Relaxed structures from a DFT study of the reaction AsH3(g) → AsH2* + H* (dissociative adsorption) at the two atoms of one dimer (bare Si and bare Si) on clean Si(001)-2×1, with one As atom just under the site

They can include metastable forms and reference structures, such as a clean host or a free molecule. Learned potentials proposed many of the starting structures, and made any amorphous part.

A slab (As2H35Si111, net moment 1 μB), relaxed in r2SCAN+rVV10 with the first 64 atoms held:
148
Lattice="15.3748 0 0 0 15.3748 0 0 0 25" pbc="T T F"
H 1.922 0.789 6
H 5.766 0.789 6
H 9.609 0.789 6
H 13.453 0.789 6
H 1.922 3.055 6
H 5.766 3.055 6
H 9.609 3.055 6
H 13.453 3.055 6
H 1.922 4.633 6
H 5.766 4.633 6
H 9.609 4.633 6
H 13.453 4.633 6
H 1.922 6.899 6
H 5.766 6.899 6
H 9.609 6.899 6
H 13.453 6.899 6
H 1.922 8.476 6
H 5.766 8.476 6
H 9.609 8.476 6
H 13.453 8.476 6
H 1.922 10.742 6
H 5.766 10.742 6
H 9.609 10.742 6
H 13.453 10.742 6
H 1.922 12.32 6
H 5.766 12.32 6
H 9.609 12.32 6
H 13.453 12.32 6
H 1.922 14.586 6
H 5.766 14.586 6
H 9.609 14.586 6
H 13.453 14.586 6
Si 1.922 1.922 6.968
Si 5.766 1.922 6.968
Si 9.609 1.922 6.968
Si 13.453 1.922 6.968
Si 1.922 5.766 6.968
Si 5.766 5.766 6.968
Si 9.609 5.766 6.968
Si 13.453 5.766 6.968
Si 1.922 9.609 6.968
Si 5.766 9.609 6.968
Si 9.609 9.609 6.968
Si 13.453 9.609 6.968
Si 1.922 13.453 6.968
Si 5.766 13.453 6.968
Si 9.609 13.453 6.968
Si 13.453 13.453 6.968
Si 0 1.922 8.327
Si 3.844 1.922 8.327
Si 7.687 1.922 8.327
Si 11.531 1.922 8.327
Si 0 5.766 8.327
Si 3.844 5.766 8.327
Si 7.687 5.766 8.327
Si 11.531 5.766 8.327
Si 0 9.609 8.327
Si 3.844 9.609 8.327
Si 7.687 9.609 8.327
Si 11.531 9.609 8.327
Si 0 13.453 8.327
Si 3.844 13.453 8.327
Si 7.687 13.453 8.327
Si 11.531 13.453 8.327
Si 3.854 -0.001 9.686
Si 7.625 0.001 9.687
Si 11.546 0.002 9.691
Si 15.319 0 9.687
Si 3.885 3.843 9.683
Si 7.66 3.842 9.677
Si 11.59 3.844 9.683
Si 15.359 3.844 9.683
Si 3.858 7.686 9.683
Si 7.625 7.688 9.673
Si 11.565 7.689 9.676
Si 15.33 7.687 9.681
Si 3.898 11.529 9.691
Si 7.666 11.533 9.687
Si 11.591 11.531 9.684
Si 15.364 11.532 9.684
Si 9.621 3.834 10.936
Si 9.586 7.726 10.913
Si 9.632 11.544 10.943
Si 9.577 0.006 10.956
Si 1.94 3.84 10.962
Si 1.905 7.687 10.957
Si 1.947 11.529 10.961
Si 1.895 15.371 10.958
Si 13.427 0 11.143
Si 5.784 3.818 11.129
Si 13.48 3.839 11.135
Si 5.744 7.705 11.133
Si 13.441 7.694 11.13
Si 5.792 11.524 11.147
Si 13.484 11.538 11.133
Si 5.734 15.361 11.14
Si 9.664 5.79 12.187
Si 1.918 1.917 12.281
Si 9.608 1.932 12.293
Si 1.933 5.766 12.276
Si 1.93 9.605 12.281
Si 9.615 9.627 12.26
Si 1.924 13.45 12.282
Si 9.614 13.46 12.282
Si 5.738 1.906 12.547
Si 5.703 5.758 12.495
Si 13.473 5.767 12.525
Si 13.471 9.617 12.532
Si 13.464 13.453 12.549
Si 13.463 1.924 12.55
Si 5.773 9.603 12.567
Si 5.761 13.444 12.556
Si 11.416 5.692 13.732
As 7.826 5.827 13.739
Si 11.425 9.714 13.741
Si 0.107 1.815 13.81
Si 7.757 1.761 13.805
Si 3.725 2.019 13.812
Si 11.436 2.024 13.808
Si 3.73 5.658 13.834
Si 0.113 5.861 13.797
Si 0.111 9.509 13.796
Si 7.816 9.465 13.805
Si 3.738 9.708 13.813
Si 3.737 13.346 13.809
Si 11.439 13.348 13.804
Si 7.795 13.525 13.803
Si 0.109 13.556 13.806
Si 8.731 3.747 14.488
Si 0.985 3.837 14.532
Si 0.986 11.532 14.528
Si 8.699 11.495 14.527
Si 2.862 15.367 14.539
Si 2.869 7.691 14.563
Si 10.554 15.369 14.55
Si 10.709 7.707 14.742
Si 10.931 3.888 15.225
Si 10.922 11.511 15.23
Si 3.206 3.831 15.276
Si 0.619 7.685 15.255
Si 8.338 7.676 15.348
Si 3.206 11.53 15.258
Si 8.325 15.341 15.26
Si 0.638 15.37 15.257
H 13.528 7.67 16.492
As 12.032 7.676 16.765
H 11.876 6.524 17.709
H 11.89 8.846 17.689
